Relaxed structures: I-43d Bi4Si3O12(100) on Fm-3m PbTe(100)

1 cell of Bi4Si3O12(100) on 5 of PbTe(100), with [001] along [01-3]; the film is strained by +0.5% and +0.5% in the plane and −0.1% along its normal. The learned potential PET-MAD placed the film on the substrate, for up to three pairs of terminations. DFT then relaxed up to 6 Å on each side of the interface, with the rest of the substrate held and the rest of the film rigid, and the same atoms of each slab alone.

The interface (32 Bi, 96 O, 35 Pb, 24 Si and 35 Te atoms), relaxed in r2SCAN+rVV10:
222
Lattice="4.6017 9.2034 0 -9.2034 4.6017 0 0 0 57.6" pbc="T T F"
Te -2.306 2.303 7.075
Te -6.907 6.905 7.075
Te -2.306 6.905 7.075
Te 2.296 6.905 7.075
Te -2.306 11.506 7.075
Pb -0.006 0.011 7.225
Pb -4.607 4.613 7.225
Pb -0.006 4.613 7.225
Pb -4.607 9.214 7.225
Pb -0.006 9.214 7.225
Pb -2.298 2.302 10.197
Pb -6.9 6.903 10.197
Pb -2.298 6.903 10.197
Pb 2.304 6.903 10.197
Pb -2.298 11.505 10.197
Te -4.602 4.597 10.297
Te 0 4.597 10.297
Te -4.602 9.199 10.297
Te 0 9.199 10.297
Te -4.602 13.801 10.297
Pb 0 0 13.59
Te -2.301 2.301 13.59
Pb -4.602 4.602 13.59
Pb 0 4.602 13.59
Te -6.902 6.902 13.59
Te -2.301 6.902 13.59
Te 2.301 6.902 13.59
Pb -4.602 9.203 13.59
Pb 0 9.203 13.59
Te -2.301 11.504 13.59
Te 0 0 16.844
Pb -2.301 2.301 16.844
Te -4.602 4.602 16.844
Te 0 4.602 16.844
Pb -6.902 6.902 16.844
Pb -2.301 6.902 16.844
Pb 2.301 6.902 16.844
Te -4.602 9.203 16.844
Te 0 9.203 16.844
Pb -2.301 11.504 16.844
Pb 0 0 20.098
Te -2.301 2.301 20.098
Pb -4.602 4.602 20.098
Pb 0 4.602 20.098
Te -6.902 6.902 20.098
Te -2.301 6.902 20.098
Te 2.301 6.902 20.098
Pb -4.602 9.203 20.098
Pb 0 9.203 20.098
Te -2.301 11.504 20.098
Te -0.004 9.235 23.139
Te -0.026 0.033 23.395
Pb -2.302 2.327 23.365
Te -4.585 4.631 23.4
Te 0 4.615 23.442
Pb 2.254 6.906 23.353
Te -4.607 9.24 23.425
Pb -2.286 11.536 23.432
Pb -2.258 6.907 23.48
Pb -6.899 6.961 23.503
Pb -9.02 4.645 26.447
Pb 0.073 9.267 26.367
Pb -4.515 4.658 26.486
Pb -4.41 9.233 26.516
Te -2.296 11.588 26.538
Te -2.288 6.896 26.646
Te -6.837 6.94 26.664
Pb 0.173 4.614 26.83
Te 2.366 6.959 26.776
Te -2.295 2.357 26.863
O -0.681 9.448 28.403
O 0.838 4.652 29.246
Si -0.264 8.745 29.728
O -0.239 7.106 29.93
Bi 2.065 6.522 29.97
Bi -2.234 1.743 30.141
O 1.211 9.184 30.274
Si 0.585 3.917 30.66
O -7.971 7.017 30.696
O -5.036 10.493 30.683
O -3.924 2.797 30.77
O -1.482 9.002 30.839
O -4.976 5.268 31.089
O -0.941 3.802 31.267
Bi -2.13 6.991 31.257
O -3.968 8.152 31.484
O 1.428 5.013 31.598
Bi -6.104 6.954 31.733
Si -4.467 3.909 31.811
Si -4.363 9.703 31.882
O -1.896 1.156 32.297
O 2.433 7.6 32.388
O -5.734 3.213 32.614
O -3.085 10.487 32.595
Bi -0.852 10.051 32.778
Bi -3.308 12.792 32.801
O -3.338 4.238 32.967
Si 2.529 9.001 33.199
O -5.418 9.467 33.158
O -7.078 5.649 33.328
O -1.598 7.842 33.253
Bi -1.353 3.388 33.402
Bi 1.825 5.7 33.621
O 1.261 3.469 33.826
O -0.837 5.462 33.791
O 3.921 8.915 34.101
O 1.19 9.171 34.133
Si -7.287 6.773 34.522
Si -1.51 6.757 34.496
O -1.307 10.239 34.913
O -2.896 12.457 34.854
O -3.01 6.513 35.103
O -5.777 7.015 35.101
Bi -4.413 4.843 35.326
Bi -4.378 8.689 35.325
O -8.23 6.245 35.709
O -0.556 7.283 35.706
O -2.616 3.697 35.838
O -6.177 9.831 35.837
Si -2.093 11.365 35.772
Bi 4.43 9.049 36.219
Bi 0.584 9.082 36.219
O -1.843 1.246 36.443
O 2.258 7.683 36.444
O -5.59 2.968 36.663
O -3.201 10.561 36.662
Si -2.093 2.74 37.052
Si 2.506 6.188 37.052
O -4.412 5.401 37.436
O -4.383 8.132 37.438
O -0.743 3.42 37.665
O 1.156 5.506 37.666
Bi 1.377 2.936 37.886
Bi -0.963 5.989 37.886
O -3.171 2.605 38.27
Si -4.395 6.766 38.33
O -5.617 10.926 38.267
O -8.556 5.541 38.392
O -0.236 7.989 38.392
Bi -5.17 3.333 38.775
Bi -3.621 10.196 38.774
O -1.049 10.417 38.996
O -3.136 12.316 38.995
O -5.761 6.779 39.224
O -3.029 6.752 39.223
Si -8.419 4.462 39.609
Si -0.37 9.066 39.609
O 1.012 3.353 40
O -0.596 5.568 39.996
O 3.893 8.814 40.219
O 1.125 9.316 40.217
Bi -2.078 1.787 40.441
Bi 2.49 7.144 40.442
O -7.459 4.982 40.823
O -1.327 8.546 40.825
Si 0.208 4.462 40.888
O -3.876 2.929 40.953
O -4.917 10.6 40.954
Bi -2.473 6.748 41.335
Bi -6.318 6.781 41.335
O -4.645 5.382 41.56
O -4.144 8.149 41.559
O -0.9 3.658 41.778
O 1.313 5.269 41.779
Si -4.397 3.887 42.168
Si -4.394 9.643 42.168
O -2.082 1.23 42.554
O 2.491 7.702 42.552
O -5.746 3.206 42.782
O -3.043 10.323 42.781
Bi -0.924 9.838 43.002
Bi -3.264 12.892 43.002
O -3.316 4.023 43.383
Si 2.507 9.067 43.447
O -5.472 9.507 43.386
O -7.138 5.688 43.508
O -1.654 7.842 43.509
Bi -1.32 3.294 43.891
Bi 1.732 5.634 43.891
O 1.252 3.515 44.112
O -0.835 5.413 44.111
O 1.142 9.08 44.34
O 3.874 9.052 44.339
Si -7.216 6.791 44.721
Si -1.531 6.768 44.719
O -1.334 10.206 45.071
O -2.921 12.48 45.119
O -5.699 7.028 45.221
O -2.995 6.462 45.343
Bi -4.54 4.87 45.475
Bi -4.282 8.786 45.645
O -0.605 7.31 45.948
O -8.088 6.256 46.021
Si -2.075 11.366 45.987
O -6.248 9.749 46.106
O -2.629 3.972 46.448
Bi 0.608 9.098 46.388
Bi 4.412 9.077 46.447
O -1.812 1.395 46.468
O 2.238 7.659 46.588
O -5.403 2.889 46.692
O -3.171 10.53 46.866
Si 2.357 6.153 47.275
Si -2.189 2.661 47.447
O -5.135 5.498 47.493
O -3.921 7.995 47.57
Bi -1.357 5.56 47.745
O 0.947 5.548 47.801
O -0.879 3.436 48.117
Bi -7.674 7.407 48.145
Si -4.478 6.753 48.443
O -2.814 12.592 48.365
O -3.306 2.236 48.481
O -5.782 10.885 48.475
Bi -5.113 3.692 48.858
O -8.582 5.669 48.927
O -3.24 5.928 49.12
Bi -3.849 10.765 49.112
O -5.782 7.279 49.239
Si -7.898 4.363 49.676
O -4.339 12.516 50.325
O -6.498 4.642 50.384

The strained slab of I-43d Bi4Si3O12(100) alone (32 Bi, 96 O and 24 Si atoms), relaxed in r2SCAN+rVV10:
152
Lattice="4.6017 9.2034 0 -9.2034 4.6017 0 0 0 35.84" pbc="T T F"
O 0.671 9.436 7.138
O 0.906 4.53 7.567
Bi 2.075 6.221 8.227
Si -0.061 8.703 8.35
Bi -2.542 1.5 8.514
O 0.013 7.076 8.504
O -1.637 8.904 8.812
O -3.964 2.909 9.038
Si 0.54 3.863 8.999
O -5.143 10.121 8.954
O 1.153 2.358 9.1
O -5.055 5.29 9.436
O -0.977 3.849 9.594
Bi -2.157 6.968 9.581
O 0.793 9.355 9.607
O 1.411 5.006 9.92
Si -4.514 3.936 10.149
Bi -6.163 6.966 10.088
O -3.913 8.07 10.11
Si -4.421 9.623 10.282
O -1.693 1.126 10.573
O 2.566 7.553 10.713
O -3.209 10.556 10.874
O -5.76 3.212 10.953
Bi -0.939 10.04 11.121
Bi -3.37 12.841 11.14
O -3.367 4.266 11.285
O -1.538 7.774 11.526
Si 2.538 8.999 11.477
O -5.481 9.465 11.549
Bi -1.378 3.364 11.694
O -7.065 5.68 11.675
Bi 1.791 5.738 11.965
O 1.243 3.497 12.145
O -0.84 5.412 12.198
O 1.188 9.239 12.399
O 3.898 8.918 12.456
Si -1.512 6.74 12.829
Si -7.302 6.813 12.859
O -2.91 12.475 13.173
O -1.313 10.251 13.271
O -3.024 6.545 13.431
O -5.791 7.046 13.429
Bi -4.427 4.874 13.655
Bi -4.392 8.721 13.654
O -8.244 6.277 14.037
O -0.57 7.314 14.035
Si -2.107 11.396 14.1
O -2.63 3.729 14.166
O -6.191 9.862 14.166
Bi 0.57 9.113 14.547
Bi 4.416 9.08 14.548
O -1.857 1.277 14.771
O 2.244 7.715 14.772
O -5.604 2.999 14.991
O -3.215 10.592 14.99
Si -2.107 2.772 15.381
Si 2.492 6.219 15.38
O -4.425 5.432 15.764
O -4.397 8.163 15.766
O -0.756 3.451 15.993
O 1.142 5.538 15.994
Bi 1.363 2.967 16.214
Bi -0.977 6.02 16.215
O -3.185 2.636 16.599
O -5.631 10.957 16.595
O -8.57 5.572 16.721
Si -4.409 6.797 16.659
O -0.25 8.02 16.72
Bi -5.184 3.364 17.103
Bi -3.635 10.228 17.103
O -1.063 10.448 17.324
O -3.15 12.347 17.323
O -5.774 6.81 17.553
O -3.043 6.783 17.551
Si -8.432 4.493 17.938
Si -0.384 9.098 17.938
O 0.998 3.385 18.328
O -0.61 5.6 18.325
O 3.879 8.845 18.548
O 1.112 9.347 18.545
Bi -2.091 1.818 18.77
Bi 2.476 7.175 18.771
Si 0.194 4.494 19.216
O -7.473 5.014 19.151
O -1.341 8.578 19.153
O -3.89 2.96 19.282
O -4.931 10.631 19.283
Bi -6.332 6.812 19.663
Bi -2.487 6.779 19.664
O -4.659 5.414 19.888
O -4.158 8.18 19.887
O -0.914 3.69 20.106
O 1.299 5.3 20.107
Si -4.411 3.918 20.496
Si -4.408 9.674 20.497
O -2.096 1.261 20.882
O 2.477 7.733 20.88
O -5.76 3.237 21.11
O -3.057 10.354 21.109
Bi -0.938 9.869 21.33
Bi -3.278 12.923 21.331
O -3.33 4.055 21.711
O -5.486 9.539 21.715
O -7.152 5.719 21.836
O -1.668 7.873 21.837
Si 2.493 9.098 21.775
Bi -1.334 3.325 22.219
Bi 1.718 5.665 22.22
O 1.238 3.546 22.44
O -0.849 5.445 22.439
O 1.128 9.111 22.669
O 3.86 9.084 22.667
Si -7.23 6.822 23.049
Si -1.545 6.799 23.047
O -1.348 10.237 23.399
O -2.935 12.512 23.447
O -5.713 7.059 23.549
O -3.009 6.493 23.671
Bi -4.554 4.902 23.804
Bi -4.296 8.817 23.974
O -8.102 6.288 24.349
O -0.619 7.342 24.277
Si -2.089 11.397 24.315
O -6.262 9.781 24.435
Bi 0.594 9.129 24.716
O -1.825 1.426 24.796
O -2.643 4.004 24.776
Bi 4.398 9.109 24.776
O 2.224 7.69 24.917
O -5.417 2.92 25.021
O -3.185 10.562 25.194
Si 2.343 6.184 25.603
Si -2.203 2.693 25.775
O -5.148 5.529 25.821
O -3.935 8.026 25.899
Bi -1.37 5.591 26.074
O 0.933 5.579 26.129
O -0.893 3.467 26.446
Bi -7.688 7.439 26.474
O -2.827 12.623 26.693
O -3.32 2.267 26.809
Si -4.492 6.784 26.772
O -5.796 10.916 26.803
Bi -5.126 3.723 27.186
O -8.596 5.7 27.256
O -3.254 5.959 27.449
Bi -3.863 10.796 27.44
O -5.796 7.31 27.567
Si -7.912 4.394 28.004
O -6.512 4.673 28.712
O -4.353 12.547 28.653
